Relaxed structures: P-3m1 PtSe2(0001) on P-3m1 Ge2Sb2Te5(0001)

4 cells of PtSe2(0001) on 3 of Ge2Sb2Te5(0001), with [2-1-10] along [1-100]; the film is strained by −1.5% and −1.5% in the plane and +2.5% along its normal. The learned potential PET-MAD placed the film on the substrate, for up to three pairs of terminations. DFT then relaxed up to 6 Å on each side of the interface, with the rest of the substrate held and the rest of the film rigid, and the same atoms of each slab alone.

The interface (12 Ge, 12 Pt, 12 Sb, 24 Se and 30 Te atoms), relaxed in r2SCAN+rVV10:
90
Lattice="0 7.3495 0 -6.3649 -3.6748 0 0 0 61.44" pbc="T T F"
Te -4.24 -2.448 6.573
Te -6.362 1.227 6.573
Te -2.118 1.227 6.573
Sb -6.359 -3.671 8.279
Sb -4.238 0.004 8.279
Sb -2.116 3.679 8.279
Te -6.363 -1.223 10.295
Te -2.12 -1.223 10.295
Te -4.241 2.452 10.295
Ge -4.243 -2.45 11.955
Ge -2.122 1.225 11.955
Ge 0 4.9 11.955
Te -4.243 0 13.673
Te 0 0 13.673
Te -2.122 3.675 13.673
Ge -2.122 -1.225 15.392
Ge -4.243 2.45 15.392
Ge 0 2.45 15.392
Te -4.243 -2.45 17.051
Te -2.122 1.225 17.051
Te 0 4.9 17.051
Sb -4.243 0 19.081
Sb 0 0 19.081
Sb -2.122 3.675 19.081
Te -2.122 -1.225 20.783
Te -4.243 2.45 20.783
Te 0 2.45 20.783
Te -4.243 -2.45 23.894
Te -2.122 1.225 23.894
Te 0 4.9 23.894
Sb -4.243 0 25.596
Sb 0 0 25.596
Sb -2.122 3.675 25.596
Te -2.122 -1.225 27.626
Te -4.243 2.45 27.626
Te 0 2.45 27.626
Ge -4.243 -2.45 29.285
Ge -2.122 1.225 29.285
Ge 0 4.9 29.285
Te -4.243 0 31.004
Te 0 0 31.004
Te -2.122 3.675 31.004
Ge -2.122 -1.225 32.722
Ge -4.243 2.45 32.722
Ge 0 2.45 32.722
Te -4.23 -2.439 34.379
Te -2.136 1.234 34.381
Te -0.001 4.883 34.38
Sb -4.246 0.003 36.4
Sb -0.001 0.001 36.377
Sb -2.124 3.673 36.4
Te -2.082 -1.199 38.09
Te -0.007 2.406 38.094
Te -4.282 2.473 38.099
Se -6.227 0.026 41.401
Se -3.028 1.839 41.399
Se -6.228 3.683 41.386
Se -3.06 5.506 41.406
Pt -4.105 0.008 42.738
Pt -0.916 1.848 42.737
Pt -4.108 3.674 42.739
Pt -0.928 5.525 42.737
Se -5.158 -1.833 44.059
Se -1.984 0.018 44.058
Se -5.174 1.838 44.06
Se -1.984 3.683 44.057
Se -6.228 0.006 46.852
Se -3.045 1.843 46.852
Se -6.228 3.681 46.852
Se -3.045 5.518 46.852
Pt -4.106 0.007 48.189
Pt -0.924 1.845 48.189
Pt -4.106 3.682 48.189
Pt -0.924 5.519 48.189
Se -5.167 -1.83 49.525
Se -1.985 0.007 49.525
Se -5.167 1.845 49.525
Se -1.985 3.682 49.525
Se -6.223 0.003 52.27
Se -3.041 1.841 52.27
Se -6.223 3.678 52.27
Se -3.041 5.516 52.27
Pt -4.1 0.004 53.588
Pt -0.918 1.841 53.588
Pt -4.1 3.679 53.588
Pt -0.918 5.516 53.588
Se -5.161 -1.834 54.927
Se -1.979 0.004 54.927
Se -5.161 1.841 54.927
Se -1.979 3.678 54.927

The strained slab of P-3m1 PtSe2(0001) alone (12 Pt and 24 Se atoms), relaxed in r2SCAN+rVV10:
36
Lattice="0 7.3495 0 -6.3649 -3.6748 0 0 0 26.88" pbc="T T F"
Se -6.222 0.004 6.702
Se -3.04 1.841 6.7
Se -6.223 3.678 6.7
Se -3.04 5.517 6.7
Pt -4.101 0.004 8.042
Pt -0.918 1.841 8.043
Pt -4.1 3.679 8.042
Pt -0.918 5.516 8.043
Se -5.162 -1.835 9.361
Se -1.98 0.002 9.362
Se -5.161 1.841 9.362
Se -1.979 3.677 9.364
Se -6.225 0.009 12.106
Se -3.043 1.846 12.106
Se -6.225 3.683 12.106
Se -3.043 5.521 12.106
Pt -4.104 0.01 13.442
Pt -0.922 1.847 13.442
Pt -4.104 3.684 13.442
Pt -0.922 5.522 13.442
Se -5.165 -1.828 14.778
Se -1.982 0.01 14.778
Se -5.165 1.847 14.778
Se -1.982 3.685 14.778
Se -6.221 0.006 17.523
Se -3.038 1.843 17.523
Se -6.221 3.681 17.523
Se -3.038 5.518 17.523
Pt -4.098 0.006 18.841
Pt -0.916 1.844 18.841
Pt -4.098 3.681 18.841
Pt -0.916 5.518 18.841
Se -5.159 -1.831 20.18
Se -1.976 0.006 20.18
Se -5.159 1.844 20.18
Se -1.976 3.681 20.18
